Relaxed structures: amorphous BeCaO2 on GaN

The learned potential PET-MAD made the insulator by melting and quenching. DFT then relaxed each cell, the stacks only partly.

A periodic stack with two interfaces, and hydrogen caps where the channel is cut (Be34Ca34Ga120H18N120O77), relaxed in r2SCAN:
403
Lattice="9.5674 5.5237 0 -9.5674 5.5237 0 0 0 47.9736" pbc="T T T"
Ga -0.047 5.513 0.045
Ga 9.547 5.516 0.009
Ga -1.618 8.369 0.007
Ga 1.542 2.74 0.11
Ga -1.666 2.782 0.082
Ga 6.376 5.542 0.06
N -4.767 4.637 0.526
N 3.193 1.875 0.588
N -7.961 4.61 0.554
N -1.649 4.622 0.643
N 4.769 4.625 0.63
N 3.177 7.32 0.569
N -0.026 7.38 0.596
N -0.046 1.832 0.667
N 1.551 4.581 0.695
N 7.978 4.644 0.704
N -3.166 7.416 0.691
N 6.355 7.371 0.719
Ga -7.965 4.603 2.543
Ga -4.779 4.612 2.53
Ga -0.01 1.836 2.618
Ga -1.607 4.61 2.595
Ga 1.592 4.605 2.622
Ga 4.779 4.606 2.584
Ga 7.975 4.607 2.622
Ga -6.37 7.365 2.567
Ga -3.183 7.37 2.607
Ga -0.003 7.373 2.568
Ga 3.187 7.356 2.552
Ga 6.373 7.364 2.628
N 0 0 3.237
N -4.784 2.762 3.237
N -1.595 2.762 3.237
N 1.595 2.762 3.237
N 4.784 2.762 3.237
N -6.378 5.524 3.237
N -3.189 5.524 3.237
N 0 5.524 3.237
N 3.189 5.524 3.237
N 6.378 5.524 3.237
N -1.595 8.286 3.237
N 1.595 8.286 3.237
Ga 0 0 5.194
Ga -4.784 2.762 5.194
Ga -1.595 2.762 5.194
Ga 1.595 2.762 5.194
Ga 4.784 2.762 5.194
Ga -6.378 5.524 5.194
Ga -3.189 5.524 5.194
Ga 0 5.524 5.194
Ga 3.189 5.524 5.194
Ga 6.378 5.524 5.194
Ga -1.595 8.286 5.194
Ga 1.595 8.286 5.194
N -3.189 1.841 5.835
N 0 1.841 5.835
N 3.189 1.841 5.835
N -7.973 4.603 5.835
N -4.784 4.603 5.835
N -1.595 4.603 5.835
N 1.595 4.603 5.835
N 4.784 4.603 5.835
N 7.973 4.603 5.835
N -3.189 7.365 5.835
N 0 7.365 5.835
N 3.189 7.365 5.835
Ga -3.189 1.841 7.792
Ga 0 1.841 7.792
Ga 3.189 1.841 7.792
Ga -7.973 4.603 7.792
Ga -4.784 4.603 7.792
Ga -1.595 4.603 7.792
Ga 1.595 4.603 7.792
Ga 4.784 4.603 7.792
Ga 7.973 4.603 7.792
Ga -3.189 7.365 7.792
Ga 0 7.365 7.792
Ga 3.189 7.365 7.792
N 0 0 8.432
N -4.784 2.762 8.432
N -1.595 2.762 8.432
N 1.595 2.762 8.432
N 4.784 2.762 8.432
N -6.378 5.524 8.432
N -3.189 5.524 8.432
N 0 5.524 8.432
N 3.189 5.524 8.432
N 6.378 5.524 8.432
N -1.595 8.286 8.432
N 1.595 8.286 8.432
Ga 0 0 10.389
Ga -4.784 2.762 10.389
Ga -1.595 2.762 10.389
Ga 1.595 2.762 10.389
Ga 4.784 2.762 10.389
Ga -6.378 5.524 10.389
Ga -3.189 5.524 10.389
Ga 0 5.524 10.389
Ga 3.189 5.524 10.389
Ga 6.378 5.524 10.389
Ga -1.595 8.286 10.389
Ga 1.595 8.286 10.389
N -3.189 1.841 11.029
N 0 1.841 11.029
N 3.189 1.841 11.029
N -7.973 4.603 11.029
N -4.784 4.603 11.029
N -1.595 4.603 11.029
N 1.595 4.603 11.029
N 4.784 4.603 11.029
N 7.973 4.603 11.029
N -3.189 7.365 11.029
N 0 7.365 11.029
N 3.189 7.365 11.029
H -3.189 1.841 12.049
H 0 1.841 12.049
H 3.189 1.841 12.049
H -7.973 4.603 12.049
H -1.595 4.603 12.049
H 4.784 4.603 12.049
H -3.189 7.365 12.049
H 0 7.365 12.049
H 3.189 7.365 12.049
H -3.189 1.841 16.009
H 0 1.841 16.009
H 3.189 1.841 16.009
H -7.973 4.603 16.009
H -1.595 4.603 16.009
H 4.784 4.603 16.009
H -3.189 7.365 16.009
H 0 7.365 16.009
H 3.189 7.365 16.009
N -3.189 1.841 17.029
N 0 1.841 17.029
N 3.189 1.841 17.029
N -7.973 4.603 17.029
N -4.784 4.603 17.029
N -1.595 4.603 17.029
N 1.595 4.603 17.029
N 4.784 4.603 17.029
N 7.973 4.603 17.029
N -3.189 7.365 17.029
N 0 7.365 17.029
N 3.189 7.365 17.029
Ga 0 0 17.669
Ga -4.784 2.762 17.669
Ga -1.595 2.762 17.669
Ga 1.595 2.762 17.669
Ga 4.784 2.762 17.669
Ga -6.378 5.524 17.669
Ga -3.189 5.524 17.669
Ga 0 5.524 17.669
Ga 3.189 5.524 17.669
Ga 6.378 5.524 17.669
Ga -1.595 8.286 17.669
Ga 1.595 8.286 17.669
N 0 0 19.626
N -4.784 2.762 19.626
N -1.595 2.762 19.626
N 1.595 2.762 19.626
N 4.784 2.762 19.626
N -6.378 5.524 19.626
N -3.189 5.524 19.626
N 0 5.524 19.626
N 3.189 5.524 19.626
N 6.378 5.524 19.626
N -1.595 8.286 19.626
N 1.595 8.286 19.626
Ga -3.189 1.841 20.266
Ga 0 1.841 20.266
Ga 3.189 1.841 20.266
Ga -7.973 4.603 20.266
Ga -4.784 4.603 20.266
Ga -1.595 4.603 20.266
Ga 1.595 4.603 20.266
Ga 4.784 4.603 20.266
Ga 7.973 4.603 20.266
Ga -3.189 7.365 20.266
Ga 0 7.365 20.266
Ga 3.189 7.365 20.266
N -3.189 1.841 22.223
N 0 1.841 22.223
N 3.189 1.841 22.223
N -7.973 4.603 22.223
N -4.784 4.603 22.223
N -1.595 4.603 22.223
N 1.595 4.603 22.223
N 4.784 4.603 22.223
N 7.973 4.603 22.223
N -3.189 7.365 22.223
N 0 7.365 22.223
N 3.189 7.365 22.223
Ga 0 0 22.863
Ga -4.784 2.762 22.863
Ga -1.595 2.762 22.863
Ga 1.595 2.762 22.863
Ga 4.784 2.762 22.863
Ga -6.378 5.524 22.863
Ga -3.189 5.524 22.863
Ga 0 5.524 22.863
Ga 3.189 5.524 22.863
Ga 6.378 5.524 22.863
Ga -1.595 8.286 22.863
Ga 1.595 8.286 22.863
N 0 0 24.82
N -4.784 2.762 24.82
N -1.595 2.762 24.82
N 1.595 2.762 24.82
N 4.784 2.762 24.82
N -6.378 5.524 24.82
N -3.189 5.524 24.82
N 0 5.524 24.82
N 3.189 5.524 24.82
N 6.378 5.524 24.82
N -1.595 8.286 24.82
N 1.595 8.286 24.82
Ga -4.795 4.595 25.439
Ga -3.206 7.358 25.424
Ga 0.029 7.351 25.436
Ga -3.174 1.84 25.509
Ga 0.007 1.85 25.523
Ga -1.592 4.589 25.496
Ga 1.596 4.6 25.477
Ga 4.793 4.609 25.467
Ga 7.977 4.639 25.466
Ga -6.38 7.362 25.46
Ga 3.183 7.366 25.484
Ga 1.589 10.123 25.493
N -4.809 4.57 27.358
N 1.588 4.615 27.412
N 4.825 4.599 27.391
N -6.336 7.346 27.391
N -3.173 7.36 27.415
N 0.032 7.356 27.398
N 3.175 7.353 27.437
N 1.589 10.113 27.436
N -3.139 1.814 27.475
N 0.05 1.861 27.482
N -1.614 4.583 27.456
N 8.004 4.625 27.466
Ga -1.556 8.288 27.699
Ga -6.398 5.522 28.021
Ga -3.231 5.5 27.984
Ga 3.215 5.497 28.019
Ga 4.799 8.232 28.009
Ga 1.677 2.78 28.103
Ga 4.794 2.771 28.054
Ga -0.014 5.516 28.09
Ga -1.548 2.744 28.221
Ga -9.51 5.55 28.198
Ga 6.382 5.5 28.179
Ga 1.595 8.296 28.17
O -3.684 5.42 29.795
O 3.38 5.358 29.848
O -4.79 2.944 29.855
O 4.813 2.897 29.877
O 2.184 2.96 29.86
Be -4.892 4.448 29.858
O -6.197 5.292 29.882
O -0.141 5.622 29.895
O 6.444 5.456 30.017
O -9.382 5.599 29.999
O 1.428 8.253 29.991
O -1.37 2.796 30.057
Be 3.482 3.785 30.366
Ca -1.905 4.864 30.895
Ca 1.659 6.266 30.915
Ca 4.795 6.656 31.134
Ca -7.829 4.553 31.18
Ca 0.62 2.958 31.313
Ca 8.106 6.352 31.256
Ca -5.033 6.7 31.307
Ca 6.183 3.707 31.467
O 3.729 3.882 32.001
O -2.767 6.955 32.255
O 1.125 4.712 32.59
Ca -0.67 7.839 32.57
O -1.495 9.949 32.697
O 3.108 6.456 32.844
O 0.672 1.342 32.904
Be 2.645 4.85 32.927
O 6.285 6.612 32.932
O -1.882 4.472 33.042
O -5.684 4.712 33.105
O 1.432 8.689 33.433
Be 4.26 3.458 33.468
Be -2.406 5.9 33.498
Be 6.928 5.243 33.58
O -5.332 7.356 33.711
O 5.697 4.151 33.788
Ca -3.502 3.308 33.909
Be -4.993 5.833 33.93
Be 2.331 7.374 33.914
Be -6.767 4.056 34.143
Ca 0.16 10.647 34.075
Ca 2.141 1.952 34.45
O 3.103 4.182 34.396
Ca -0.141 4.664 34.431
O -1.274 6.736 34.432
Ca 4.657 6.024 34.55
O -3.654 5.559 34.669
Ca -3.298 7.854 34.948
O 3.452 8.172 35.03
O -7.372 5.236 35.12
O 7.553 5.74 35.066
O 1.673 6.368 35.111
Be 2.414 4.986 35.599
O -2.013 2.991 35.74
Be -1.767 1.542 35.973
Ca 0.021 7.551 36.093
Be 2.724 7.146 36.203
O 1.38 3.885 36.376
Be 7.907 5.026 36.383
O 3.556 5.71 36.589
O -1.683 9.077 36.712
Ca -2.579 4.947 36.767
Ca -6.475 4.42 37.009
O -4.077 7.842 37.07
O -1.146 0.716 37.233
O -0.439 5.774 37.341
Be 0.825 4.924 37.474
O 2.041 7.884 37.455
Ca 3.457 3.405 37.564
Be -2.828 8.488 37.647
O -4.452 4.583 37.942
Ca 0.501 1.986 38.147
O -6.964 6.678 38.237
O 1.72 4.975 38.747
Ca 3.607 6.408 38.857
Be -3.862 3.735 39.071
Ca -4.713 6.684 39.115
O -2.694 8.712 39.14
Ca 8.169 4.993 39.234
Ca 0.574 7.22 39.367
Be 5.647 4.051 39.522
O 4.255 3.474 39.649
O -2.489 4.344 39.559
O 5.915 5.556 39.593
Be -7.293 5.965 39.608
O 5.094 8.013 39.721
O 0.096 3.311 39.92
O 0.75 0.473 39.989
Be -0.995 4.356 39.98
Be 1.301 4.317 40.066
Be 5.909 6.864 40.388
O -6.221 5.433 40.55
Be -2.423 5.627 40.467
O -0.872 5.811 40.625
O -0.19 9.146 40.595
O 2.326 6.998 40.79
O -3.413 6.598 40.992
Be 0.478 10.432 41.125
Ca 3.65 8.816 41.383
O 1.832 4.454 41.487
O 6.466 6.915 41.8
Ca -1.614 7.745 41.83
Ca 1.099 2.045 41.875
Ca 3.915 3.806 41.886
Be 1.824 5.977 41.887
Ca -4.891 6.04 42.504
O -9.193 5.519 42.563
Be -3.354 2.553 42.803
O -3.904 3.968 42.809
O 3.06 2.054 42.977
O 5.336 4.803 43.235
Be 6.439 5.961 43.214
Be 1.415 7.992 43.153
O 1.487 6.455 43.317
Be -0.539 10.04 43.26
O -0.003 8.607 43.414
O 2.703 8.779 43.39
Be 6.359 3.831 43.84
O 7.662 4.82 43.925
O -3.082 7.807 43.898
O 6.425 7.293 44.126
Ca -7.874 4.62 44.877
Ca 3.291 6.998 44.901
Ca -3.24 4.074 45.021
Ca -0.331 7.168 45.144
Ca 3.221 2.412 45.178
Be -3.232 7.531 45.511
Be 7.857 4.81 45.643
Be 6.462 7.11 45.691
Be -0.268 1.869 46.024
Be 1.306 4.429 46.032
O -6.408 5.789 45.998
O 1.606 8.167 46.044
O -0.218 0.256 46.069
O 1.083 2.798 46.144
O 2.78 4.947 46.12
O -2.864 6.052 46.068
O -1.679 2.543 46.175
O 0.09 5.287 46.199
O 6.626 5.641 46.221
O 5.111 7.987 46.159
O -4.446 8.25 46.165
O -1.646 8.752 46.155
Ga -6.362 5.565 47.809
Ga 3.141 5.434 47.924
Ga -3.158 5.651 47.89
Ga 1.592 8.262 47.875
Ga 4.843 2.796 47.955
Ga 4.792 8.265 47.958

A periodic stack with two interfaces, and hydrogen caps where the channel is cut (Be34Ca34Ga120H18N120O77), relaxed in r2SCAN:
403
Lattice="9.5674 5.5237 0 -9.5674 5.5237 0 0 0 47.7062" pbc="T T T"
Ga 1.557 2.676 0.004
Ga 3.234 5.56 0.034
Ga -3.216 5.546 0.091
Ga -1.581 8.265 0.053
Ga 1.626 8.259 0.087
Ga 4.729 8.274 0.092
N 1.58 4.583 0.502
N 4.84 4.597 0.539
N -0.074 1.826 0.598
N 3.192 1.843 0.62
N -3.2 1.855 0.631
N -7.931 4.598 0.637
N -1.58 4.672 0.649
N -1.561 10.126 0.616
N -4.806 4.605 0.684
N -3.208 7.403 0.654
N 0.017 7.367 0.7
N 3.176 7.335 0.759
Ga 1.587 4.603 2.544
Ga 4.801 4.597 2.54
Ga -0.017 1.836 2.568
Ga -7.964 4.606 2.59
Ga -4.793 4.605 2.611
Ga -1.588 4.613 2.593
Ga 7.977 4.606 2.573
Ga -6.37 7.365 2.574
Ga -3.196 7.377 2.592
Ga 0.002 7.361 2.615
Ga 6.379 7.362 2.579
Ga 3.186 7.362 2.652
N 0 0 3.237
N -4.784 2.762 3.237
N -1.595 2.762 3.237
N 1.595 2.762 3.237
N 4.784 2.762 3.237
N -6.378 5.524 3.237
N -3.189 5.524 3.237
N 0 5.524 3.237
N 3.189 5.524 3.237
N 6.378 5.524 3.237
N -1.595 8.286 3.237
N 1.595 8.286 3.237
Ga 0 0 5.194
Ga -4.784 2.762 5.194
Ga -1.595 2.762 5.194
Ga 1.595 2.762 5.194
Ga 4.784 2.762 5.194
Ga -6.378 5.524 5.194
Ga -3.189 5.524 5.194
Ga 0 5.524 5.194
Ga 3.189 5.524 5.194
Ga 6.378 5.524 5.194
Ga -1.595 8.286 5.194
Ga 1.595 8.286 5.194
N -3.189 1.841 5.835
N 0 1.841 5.835
N 3.189 1.841 5.835
N -7.973 4.603 5.835
N -4.784 4.603 5.835
N -1.595 4.603 5.835
N 1.595 4.603 5.835
N 4.784 4.603 5.835
N 7.973 4.603 5.835
N -3.189 7.365 5.835
N 0 7.365 5.835
N 3.189 7.365 5.835
Ga -3.189 1.841 7.791
Ga 0 1.841 7.791
Ga 3.189 1.841 7.791
Ga -7.973 4.603 7.791
Ga -4.784 4.603 7.791
Ga -1.595 4.603 7.791
Ga 1.595 4.603 7.791
Ga 4.784 4.603 7.791
Ga 7.973 4.603 7.791
Ga -3.189 7.365 7.791
Ga 0 7.365 7.791
Ga 3.189 7.365 7.791
N 0 0 8.432
N -4.784 2.762 8.432
N -1.595 2.762 8.432
N 1.595 2.762 8.432
N 4.784 2.762 8.432
N -6.378 5.524 8.432
N -3.189 5.524 8.432
N 0 5.524 8.432
N 3.189 5.524 8.432
N 6.378 5.524 8.432
N -1.595 8.286 8.432
N 1.595 8.286 8.432
Ga 0 0 10.389
Ga -4.784 2.762 10.389
Ga -1.595 2.762 10.389
Ga 1.595 2.762 10.389
Ga 4.784 2.762 10.389
Ga -6.378 5.524 10.389
Ga -3.189 5.524 10.389
Ga 0 5.524 10.389
Ga 3.189 5.524 10.389
Ga 6.378 5.524 10.389
Ga -1.595 8.286 10.389
Ga 1.595 8.286 10.389
N -3.189 1.841 11.029
N 0 1.841 11.029
N 3.189 1.841 11.029
N -7.973 4.603 11.029
N -4.784 4.603 11.029
N -1.595 4.603 11.029
N 1.595 4.603 11.029
N 4.784 4.603 11.029
N 7.973 4.603 11.029
N -3.189 7.365 11.029
N 0 7.365 11.029
N 3.189 7.365 11.029
H -3.189 1.841 12.049
H 0 1.841 12.049
H 3.189 1.841 12.049
H -7.973 4.603 12.049
H -1.595 4.603 12.049
H 4.784 4.603 12.049
H -3.189 7.365 12.049
H 0 7.365 12.049
H 3.189 7.365 12.049
H -3.189 1.841 16.009
H 0 1.841 16.009
H 3.189 1.841 16.009
H -7.973 4.603 16.009
H -1.595 4.603 16.009
H 4.784 4.603 16.009
H -3.189 7.365 16.009
H 0 7.365 16.009
H 3.189 7.365 16.009
N -3.189 1.841 17.029
N 0 1.841 17.029
N 3.189 1.841 17.029
N -7.973 4.603 17.029
N -4.784 4.603 17.029
N -1.595 4.603 17.029
N 1.595 4.603 17.029
N 4.784 4.603 17.029
N 7.973 4.603 17.029
N -3.189 7.365 17.029
N 0 7.365 17.029
N 3.189 7.365 17.029
Ga 0 0 17.669
Ga -4.784 2.762 17.669
Ga -1.595 2.762 17.669
Ga 1.595 2.762 17.669
Ga 4.784 2.762 17.669
Ga -6.378 5.524 17.669
Ga -3.189 5.524 17.669
Ga 0 5.524 17.669
Ga 3.189 5.524 17.669
Ga 6.378 5.524 17.669
Ga -1.595 8.286 17.669
Ga 1.595 8.286 17.669
N 0 0 19.626
N -4.784 2.762 19.626
N -1.595 2.762 19.626
N 1.595 2.762 19.626
N 4.784 2.762 19.626
N -6.378 5.524 19.626
N -3.189 5.524 19.626
N 0 5.524 19.626
N 3.189 5.524 19.626
N 6.378 5.524 19.626
N -1.595 8.286 19.626
N 1.595 8.286 19.626
Ga -3.189 1.841 20.266
Ga 0 1.841 20.266
Ga 3.189 1.841 20.266
Ga -7.973 4.603 20.266
Ga -4.784 4.603 20.266
Ga -1.595 4.603 20.266
Ga 1.595 4.603 20.266
Ga 4.784 4.603 20.266
Ga 7.973 4.603 20.266
Ga -3.189 7.365 20.266
Ga 0 7.365 20.266
Ga 3.189 7.365 20.266
N -3.189 1.841 22.223
N 0 1.841 22.223
N 3.189 1.841 22.223
N -7.973 4.603 22.223
N -4.784 4.603 22.223
N -1.595 4.603 22.223
N 1.595 4.603 22.223
N 4.784 4.603 22.223
N 7.973 4.603 22.223
N -3.189 7.365 22.223
N 0 7.365 22.223
N 3.189 7.365 22.223
Ga 0 0 22.863
Ga -4.784 2.762 22.863
Ga -1.595 2.762 22.863
Ga 1.595 2.762 22.863
Ga 4.784 2.762 22.863
Ga -6.378 5.524 22.863
Ga -3.189 5.524 22.863
Ga 0 5.524 22.863
Ga 3.189 5.524 22.863
Ga 6.378 5.524 22.863
Ga -1.595 8.286 22.863
Ga 1.595 8.286 22.863
N 0 0 24.82
N -4.784 2.762 24.82
N -1.595 2.762 24.82
N 1.595 2.762 24.82
N 4.784 2.762 24.82
N -6.378 5.524 24.82
N -3.189 5.524 24.82
N 0 5.524 24.82
N 3.189 5.524 24.82
N 6.378 5.524 24.82
N -1.595 8.286 24.82
N 1.595 8.286 24.82
Ga -7.966 4.6 25.44
Ga -4.792 4.609 25.444
Ga -3.178 1.847 25.466
Ga -0.003 1.841 25.467
Ga 3.182 1.836 25.451
Ga -1.598 4.597 25.469
Ga 1.599 4.607 25.466
Ga 4.779 4.611 25.482
Ga 3.183 7.349 25.488
Ga -3.187 7.373 25.497
Ga -0.003 7.372 25.511
Ga -1.592 10.122 25.452
N -0.01 1.816 27.421
N 3.153 1.824 27.382
N -3.17 1.868 27.426
N -4.817 4.607 27.372
N -1.62 4.594 27.411
N 1.589 4.609 27.398
N 4.793 4.625 27.44
N -1.579 10.12 27.378
N 1.614 10.102 27.36
N 3.183 7.314 27.47
N -3.196 7.386 27.495
N -0.009 7.387 27.536
Ga -4.787 2.767 27.959
Ga 1.576 2.761 28.014
Ga 4.718 2.769 28.034
Ga -3.224 5.509 28.025
Ga -0.022 5.495 28.045
Ga 6.415 5.542 28.02
Ga 0.034 11.006 27.983
Ga -1.574 2.76 28.131
Ga -6.4 5.519 28.061
Ga 1.628 8.316 28.082
Ga 3.177 5.458 28.187
Ga -1.615 8.346 28.167
O -4.789 2.853 29.848
O 4.259 2.853 29.81
O -3.465 5.339 29.846
O 6.759 5.583 29.823
O 0.167 10.703 29.83
O 1.441 2.965 29.872
O -0.099 5.258 29.877
O -6.582 5.444 29.893
O -1.3 2.822 29.981
O 3.062 5.196 30.041
O 1.956 8.509 29.966
O -1.692 8.756 30.032
Be 2.883 3.559 30.438
Be 0.074 3.74 30.352
Be 8.156 4.873 30.402
Be -4.055 4.083 30.483
Be -7.827 4.675 30.486
Be 3.391 8.161 30.534
Ca 5.534 4.135 31.128
Ca 1.33 6.48 31.13
Ca 0.316 1.385 31.215
Ca -5.113 6.65 31.185
Be -1.786 7.859 31.299
Ca -1.773 5.115 31.442
Ca 6.528 7.187 31.413
O 8.165 5.436 31.941
O -3.17 7.589 31.894
O -0.043 3.673 32.019
O -3.74 3.972 31.974
O 3.329 7.669 31.979
O 3 3.071 32.069
O -0.59 7.32 32.112
O -7.831 5.12 32.176
Be 3.699 6.275 32.576
O 5.134 5.763 32.699
Ca -0.111 9.41 32.946
Be 2.278 4.027 33.04
Ca -5.67 3.994 33.147
O 2.392 5.565 33.075
Be 0.03 3.989 33.515
Ca 2.34 1.394 33.653
O -5.148 6.165 33.723
Ca -2.836 6.666 33.872
O 1.347 3.409 34.219
O -0.858 5.072 34.215
Ca 5.867 4.88 34.625
Ca 1.014 6.405 34.711
O -2.292 8.647 34.865
O 0.443 8.668 35.029
Be -5.322 6.058 35.269
O -5.58 3.61 35.463
Be 4.959 7.908 35.461
Be -0.955 8.307 35.575
O -3.196 3.039 35.664
O 4.74 6.468 35.827
O -6.706 6.409 35.903
O -3.985 5.806 36.106
Ca -1.541 4.526 36.239
Be 3.727 5.353 36.198
O 4.29 3.914 36.291
Be -4.213 4.166 36.306
Ca 2.041 3.125 36.52
O 2.2 5.561 36.46
Ca 1.981 9.601 36.522
O -1.131 7.343 36.816
Ca -3.314 8.118 36.894
O -0.299 2.996 37.407
Ca 6.518 7.186 37.531
O 6.641 4.889 37.661
Be 2.181 6.489 37.71
O -4.117 3.837 37.89
O 1.291 7.729 37.853
Be -0.234 8.034 37.927
Ca -5.279 5.769 38.244
O -7.214 4.854 38.605
Ca 4.697 4.378 38.817
O 3.243 6.212 38.8
O -0.769 9.212 38.811
Be -0.688 3.085 38.871
Be 7.456 4.442 38.873
O 2.775 2.832 39.146
Be -3.182 4.038 39.082
O -4.262 7.623 39.112
Ca 1.251 1.024 39.394
O -2.167 2.896 39.386
Be 1.749 3.698 39.949
O -3.214 5.345 39.878
Ca 2.105 8.514 39.858
O 0.323 3.156 40.039
Be -3.2 6.897 39.995
Be -5.628 7.793 40.22
O 6.725 4.673 40.267
Be 3.072 6.055 40.3
O 2.296 4.827 40.86
O -6.172 6.506 41.029
O 0.225 7.381 40.979
O -2.497 7.601 41.186
Ca -0.8 9.333 41.165
O 4.491 3.417 41.262
O -8.654 5.422 41.311
O 3.671 7.002 41.281
Be 6.135 3.574 41.515
Be -7.084 5.319 41.524
Be -1.107 6.731 41.512
Ca -1.362 3.5 41.576
Be 3.33 4.267 41.895
Ca -4.361 5.079 41.876
Ca 6.372 6.379 41.86
O -6.438 4.01 41.959
Be 3.96 8.094 42.444
Be 0.455 0.799 42.522
O -3.891 2.95 42.531
O -1.145 5.516 42.461
O -0.974 1.393 42.617
Ca 1.44 6.58 42.667
O 6.538 4.307 42.882
O 2.982 4.231 43.353
Ca -6.079 7.503 43.391
O -8.058 6.365 43.664
O -4.439 6.073 43.797
O 3.234 7.59 43.799
O 0.134 8.132 43.842
Ca 2.084 9.52 44.318
Ca -1.967 6.378 44.505
Ca -1.369 9.746 44.602
Ca 4.963 4.691 44.728
Ca -3.793 3.678 44.808
Ca -0.805 1.655 44.927
Ca 1.647 4.471 45.164
Be -7.883 6.42 45.362
Be -4.739 6.416 45.361
Be 3.216 7.327 45.4
Be 0.22 7.554 45.398
O 0.026 5.883 45.713
O -4.836 8.072 45.687
O 1.387 2.403 45.839
O -9.187 5.444 45.808
O 6.785 5.586 45.755
O -6.405 5.783 45.764
O -1.878 3.183 45.867
O 3.3 5.751 45.887
O -3.521 5.638 46.01
O 1.668 7.992 45.964
O -1.287 8.084 45.957
O 4.329 8.256 46.031
Ga -0.031 5.601 47.618
Ga 6.464 5.569 47.592
Ga -4.787 8.262 47.58
Ga -1.668 2.86 47.674
Ga -6.355 5.519 47.658
Ga 0.044 11 47.676
